Relaxed crystal structures

TlAuTe2 (P4/mbm), relaxed in PBE:
{"group": "P4/mbm", "cell": {"a": 8.245, "c": 3.99}, "sites": [["Tl", "2a", 0, 0, 0], ["Au", "2d", 0, 0.5, 0], ["Te", "4h", 0.1548, 0.6548, 0.5]]}

TlInTe2 (I-4m2), relaxed in PBE:
{"group": "I-4m2", "cell": {"a": 4.385, "c": 15.166}, "sites": [["Tl", "2a", 0, 0, 0], ["In", "2c", 0, 0.5, 0.25], ["Te", "4e", 0, 0, 0.37]]}

Tl2Cd3Te4 (Ibam), relaxed in PBE:
{"group": "Ibam", "cell": {"a": 7.015, "b": 12.113, "c": 15.388}, "sites": [["Tl", "8j", 0.1502, 0.1356, 0], ["Cd", "4b", 0.5, 0, 0.25], ["Cd", "8g", 0, 0.2165, 0.25], ["Te", "16k", 0.2284, 0.3692, 0.1337]]}

TlInTe2 (P42/mmc), relaxed in PBE:
{"group": "P4_2/mmc", "cell": {"a": 4.362, "c": 15.302}, "sites": [["Tl", "2d", 0.5, 0, 0], ["In", "2e", 0, 0, 0.25], ["Te", "4i", 0, 0.5, 0.1303]]}

TlAlTe2 (I-4m2), relaxed in PBE:
{"group": "I-4m2", "cell": {"a": 4.208, "c": 14.953}, "sites": [["Tl", "2a", 0, 0, 0], ["Al", "2c", 0, 0.5, 0.25], ["Te", "4e", 0, 0, 0.3595]]}

Tl2Sn3Te10 (I422), relaxed in r2SCAN:
{"group": "I422", "cell": {"a": 8.32, "c": 15.277}, "sites": [["Tl", "4e", 0, 0, 0.2871], ["Sn", "2a", 0, 0, 0], ["Sn", "4c", 0, 0.5, 0], ["Te", "4d", 0, 0.5, 0.25], ["Te", "16k", 0.1777, 0.6949, 0.1118]]}
